Relaxed structures: Fm-3m Co2FeAl(100) on Pnma CaSnO3(010)

2 cells of Co2FeAl(100) on 1 of CaSnO3(010), with [010] along [001]; the film is strained by +0.7% and −2.4% in the plane and +0.9% along its normal. The learned potential PET-MAD placed the film on the substrate, for up to three pairs of terminations. DFT then relaxed up to 6 Å on each side of the interface, with the rest of the substrate held and the rest of the film rigid, and the same atoms of each slab alone.

The interface (10 Al, 10 Ca, 20 Co, 10 Fe, 30 O and 10 Sn atoms), relaxed in r2SCAN+rVV10:
90
Lattice="5.5101 0 0 0 5.6828 0 0 0 46.08" pbc="T T F"
O 3.226 2.615 6.625
O 5.038 5.455 6.627
Ca 2.883 0.353 6.815
Ca 5.385 3.196 6.815
O 1.038 1.751 8.191
O 1.718 4.591 8.192
Sn 0.018 0.011 8.583
Sn 2.738 2.852 8.582
O 3.804 1.102 9.004
O 4.463 3.944 9.004
O 0.571 0.222 10.557
Ca 5.439 2.531 10.571
O 2.184 3.063 10.557
Ca 2.826 5.372 10.571
O 3.842 1.141 12.1
O 4.423 3.982 12.1
Sn 0 0 12.525
Sn 2.755 2.841 12.525
O 1.087 1.7 12.951
O 1.668 4.542 12.951
Ca 2.678 0.306 14.497
O 3.325 2.624 14.497
Ca 0.077 3.147 14.497
O 4.94 5.465 14.497
O 1.087 1.7 16.043
O 1.668 4.542 16.043
Sn 0 0 16.468
Sn 2.755 2.841 16.468
O 3.842 1.141 16.894
O 4.423 3.982 16.894
O 0.57 0.218 18.44
Ca 5.433 2.535 18.44
O 2.185 3.059 18.44
Ca 2.832 5.377 18.44
O 3.84 1.144 19.994
O 4.426 3.979 19.995
Sn 5.505 0.005 20.411
Sn 2.756 2.846 20.406
O 1.084 1.711 20.777
O 1.674 4.554 20.773
Ca 2.667 0.303 22.335
Ca 0.067 3.161 22.29
O 3.367 2.621 22.401
O 4.882 5.439 22.396
O 1.579 4.463 23.647
O 1.094 1.643 23.657
Sn 0.047 0.03 24.326
Sn 2.629 2.838 24.293
O 3.591 0.879 24.744
O 4.753 3.774 25.018
Al 3.251 0.752 26.51
Al 0.32 3.593 26.499
Fe 3.213 3.603 26.689
Fe 0.444 0.737 26.847
Co 1.835 2.223 27.984
Co 1.833 5.011 27.998
Co 4.569 2.193 28.075
Co 4.568 5.04 28.085
Al 0.462 0.781 29.519
Fe 3.185 0.773 29.489
Fe 0.446 3.61 29.488
Al 3.191 3.615 29.51
Co 1.822 2.197 30.919
Co 4.572 2.192 30.92
Co 1.818 5.032 30.917
Co 4.573 5.037 30.916
Fe 0.44 0.772 32.342
Al 3.195 0.772 32.342
Al 0.44 3.614 32.342
Fe 3.195 3.614 32.342
Co 1.817 2.193 33.766
Co 4.572 2.193 33.766
Co 1.817 5.035 33.766
Co 4.572 5.035 33.766
Al 0.44 0.772 35.19
Fe 3.195 0.772 35.19
Fe 0.44 3.614 35.19
Al 3.195 3.614 35.19
Co 1.817 2.193 36.614
Co 4.572 2.193 36.614
Co 1.817 5.035 36.614
Co 4.572 5.035 36.614
Fe 0.44 0.772 38.038
Al 3.195 0.772 38.038
Al 0.44 3.614 38.038
Fe 3.195 3.614 38.038
Co 1.817 2.193 39.462
Co 4.572 2.193 39.462
Co 1.817 5.035 39.462
Co 4.572 5.035 39.462

The strained slab of Fm-3m Co2FeAl(100) alone (10 Al, 20 Co and 10 Fe atoms), relaxed in r2SCAN+rVV10:
40
Lattice="5.5101 0 0 0 5.6828 0 0 0 25.92" pbc="T T F"
Al 3.595 0.861 6.521
Al 0.84 3.702 6.521
Fe 0.84 0.861 6.63
Fe 3.595 3.702 6.63
Co 2.218 2.281 7.911
Co 4.973 2.282 7.91
Co 2.218 5.123 7.911
Co 4.973 5.123 7.911
Al 0.84 0.861 9.407
Fe 3.595 0.861 9.416
Fe 0.84 3.702 9.416
Al 3.595 3.702 9.407
Co 2.218 2.281 10.811
Co 4.973 2.281 10.811
Co 2.218 5.123 10.811
Co 4.973 5.123 10.811
Fe 0.84 0.861 12.248
Al 3.595 0.861 12.248
Al 0.84 3.702 12.248
Fe 3.595 3.702 12.248
Co 2.218 2.281 13.672
Co 4.973 2.281 13.672
Co 2.218 5.123 13.672
Co 4.973 5.123 13.672
Al 0.84 0.861 15.096
Fe 3.595 0.861 15.096
Fe 0.84 3.702 15.096
Al 3.595 3.702 15.096
Co 2.218 2.281 16.52
Co 4.973 2.281 16.52
Co 2.218 5.123 16.52
Co 4.973 5.123 16.52
Fe 0.84 0.861 17.944
Al 3.595 0.861 17.944
Al 0.84 3.702 17.944
Fe 3.595 3.702 17.944
Co 2.218 2.281 19.368
Co 4.973 2.281 19.368
Co 2.218 5.123 19.368
Co 4.973 5.123 19.368

The interface (10 Al, 10 Ca, 20 Co, 10 Fe, 30 O and 10 Sn atoms), relaxed in r2SCAN+rVV10:
90
Lattice="5.5101 0 0 0 5.6828 0 0 0 46.08" pbc="T T F"
O 3.226 2.615 6.713
O 5.038 5.455 6.714
Ca 2.883 0.353 6.902
Ca 5.385 3.196 6.903
O 1.038 1.751 8.278
O 1.718 4.591 8.279
Sn 0.018 0.011 8.671
Sn 2.738 2.852 8.67
O 3.804 1.102 9.091
O 4.463 3.944 9.091
O 0.571 0.222 10.645
O 2.184 3.063 10.645
Ca 5.439 2.531 10.659
Ca 2.826 5.372 10.659
O 3.842 1.141 12.187
O 4.423 3.982 12.187
Sn 0 0 12.613
Sn 2.755 2.841 12.613
O 1.087 1.7 13.039
O 1.668 4.542 13.039
Ca 2.678 0.306 14.584
O 3.325 2.624 14.584
Ca 0.077 3.147 14.584
O 4.94 5.465 14.584
O 1.087 1.7 16.13
O 1.668 4.542 16.13
Sn 0 0 16.556
Sn 2.755 2.841 16.556
O 3.842 1.141 16.981
O 4.423 3.982 16.981
O 0.57 0.218 18.527
Ca 5.433 2.535 18.527
O 2.185 3.059 18.527
Ca 2.832 5.377 18.527
O 3.842 1.134 20.075
O 4.423 3.975 20.075
Sn 2.751 2.836 20.492
Sn 0.003 5.677 20.492
O 1.084 1.696 20.908
O 1.671 4.537 20.908
Ca 2.693 0.289 22.444
Ca 0.061 3.131 22.444
O 3.318 2.619 22.459
O 4.946 5.46 22.46
O 1.134 1.616 23.919
O 1.621 4.457 23.919
Sn 2.727 2.829 24.425
Sn 0.028 5.671 24.425
O 3.701 1.008 24.686
O 4.562 3.85 24.683
Co 1.298 1.246 26.4
Co 1.466 4.088 26.403
Co 4.187 1.153 26.491
Co 4.088 3.992 26.489
Fe 2.753 2.61 27.844
Fe 0.011 5.452 27.844
Al 0.02 2.639 27.884
Al 2.745 5.481 27.885
Co 1.381 1.194 29.299
Co 4.138 1.193 29.288
Co 1.384 4.035 29.299
Co 4.137 4.034 29.288
Fe 0.004 2.613 30.711
Al 2.763 2.611 30.716
Al 0.002 5.452 30.717
Fe 2.76 5.454 30.711
Co 1.382 1.19 32.135
Co 4.137 1.19 32.135
Co 1.382 4.032 32.135
Co 4.137 4.032 32.135
Al 0.005 2.611 33.559
Fe 2.76 2.611 33.559
Fe 0.005 5.453 33.559
Al 2.76 5.453 33.559
Co 1.382 1.19 34.983
Co 4.137 1.19 34.983
Co 1.382 4.032 34.983
Co 4.137 4.032 34.983
Fe 0.005 2.611 36.407
Al 2.76 2.611 36.407
Al 0.005 5.453 36.407
Fe 2.76 5.453 36.407
Co 1.382 1.19 37.831
Co 4.137 1.19 37.831
Co 1.382 4.032 37.831
Co 4.137 4.032 37.831
Al 0.005 2.611 39.255
Fe 2.76 2.611 39.255
Fe 0.005 5.453 39.255
Al 2.76 5.453 39.255

The strained slab of Fm-3m Co2FeAl(100) alone (10 Al, 20 Co and 10 Fe atoms), relaxed in r2SCAN+rVV10:
40
Lattice="5.5101 0 0 0 5.6828 0 0 0 25.92" pbc="T T F"
Co 1.383 1.125 6.449
Co 4.138 1.125 6.449
Co 1.383 3.966 6.449
Co 4.138 3.966 6.449
Al 0.005 2.545 7.968
Fe 2.76 2.546 8.012
Fe 0.005 5.387 8.012
Al 2.76 5.387 7.968
Co 1.383 1.125 9.394
Co 4.137 1.125 9.393
Co 1.382 3.966 9.393
Co 4.138 3.966 9.394
Fe 0.005 2.545 10.836
Al 2.76 2.545 10.843
Al 0.005 5.387 10.843
Fe 2.76 5.387 10.836
Co 1.383 1.125 12.248
Co 4.138 1.125 12.248
Co 1.383 3.966 12.248
Co 4.138 3.966 12.248
Al 0.005 2.545 13.672
Fe 2.76 2.545 13.672
Fe 0.005 5.387 13.672
Al 2.76 5.387 13.672
Co 1.383 1.125 15.096
Co 4.138 1.125 15.096
Co 1.383 3.966 15.096
Co 4.138 3.966 15.096
Fe 0.005 2.545 16.52
Al 2.76 2.545 16.52
Al 0.005 5.387 16.52
Fe 2.76 5.387 16.52
Co 1.383 1.125 17.944
Co 4.138 1.125 17.944
Co 1.383 3.966 17.944
Co 4.138 3.966 17.944
Al 0.005 2.545 19.368
Fe 2.76 2.545 19.368
Fe 0.005 5.387 19.368
Al 2.76 5.387 19.368

The interface (10 Al, 10 Ca, 20 Co, 10 Fe, 30 O and 10 Sn atoms), relaxed in r2SCAN+rVV10:
90
Lattice="5.5101 0 0 0 5.6828 0 0 0 48" pbc="T T F"
O 3.768 1.106 7.159
O 4.495 3.949 7.159
Sn 5.419 0.029 7.57
Sn 2.847 2.871 7.57
O 1.173 1.613 7.908
O 1.582 4.454 7.909
Ca 2.654 0.288 9.441
Ca 0.101 3.129 9.441
O 3.332 2.624 9.524
O 4.933 5.465 9.524
O 1.091 1.69 11.027
O 1.663 4.531 11.029
Sn 2.755 2.835 11.482
Sn 0 5.676 11.483
O 3.842 1.141 11.906
O 4.423 3.982 11.906
O 0.57 0.218 13.452
Ca 5.433 2.535 13.452
O 2.185 3.059 13.452
Ca 2.832 5.377 13.452
O 3.842 1.141 14.997
O 4.423 3.982 14.997
Sn 0 0 15.423
Sn 2.755 2.841 15.423
O 1.087 1.7 15.848
O 1.668 4.542 15.848
Ca 2.678 0.306 17.394
O 3.325 2.624 17.394
Ca 0.077 3.147 17.394
O 4.94 5.465 17.394
O 1.087 1.7 18.94
O 1.668 4.542 18.94
Sn 0 0 19.366
Sn 2.755 2.841 19.366
O 3.842 1.141 19.791
O 4.423 3.982 19.791
O 0.628 0.249 21.305
Ca 5.424 2.524 21.297
Ca 2.864 5.329 21.266
O 2.153 3.066 21.381
O 4.487 3.934 22.779
O 3.714 0.872 23.008
Sn 5.484 5.622 23.204
Sn 2.628 2.857 23.432
O 0.884 1.591 23.888
O 1.357 4.506 24.11
Ca 5.153 3.089 25.081
Ca 2.732 0.348 25.151
O 4.484 4.964 26.029
O 3.582 2.002 26.544
Al 4.674 1.906 27.937
Fe 2.105 1.97 27.949
Fe 4.646 4.811 27.855
Al 1.939 4.766 28.088
Co 0.568 0.549 29.296
Co 0.548 3.33 29.28
Co 3.337 0.507 29.399
Co 3.345 3.375 29.406
Al 1.938 1.945 30.804
Fe 4.709 1.941 30.821
Fe 1.935 4.782 30.83
Al 4.737 4.785 30.799
Co 0.571 0.525 32.227
Co 3.325 0.517 32.225
Co 0.569 3.358 32.226
Co 3.327 3.366 32.227
Fe 1.948 1.942 33.654
Al 4.703 1.942 33.654
Al 1.948 4.783 33.654
Fe 4.703 4.783 33.654
Co 0.571 0.521 35.078
Co 3.326 0.521 35.078
Co 0.571 3.362 35.078
Co 3.326 3.362 35.078
Al 1.948 1.942 36.502
Fe 4.703 1.942 36.502
Fe 1.948 4.783 36.502
Al 4.703 4.783 36.502
Co 0.571 0.521 37.926
Co 3.326 0.521 37.926
Co 0.571 3.362 37.926
Co 3.326 3.362 37.926
Fe 1.948 1.942 39.35
Al 4.703 1.942 39.35
Al 1.948 4.783 39.35
Fe 4.703 4.783 39.35
Co 0.571 0.521 40.773
Co 3.326 0.521 40.773
Co 0.571 3.362 40.773
Co 3.326 3.362 40.773
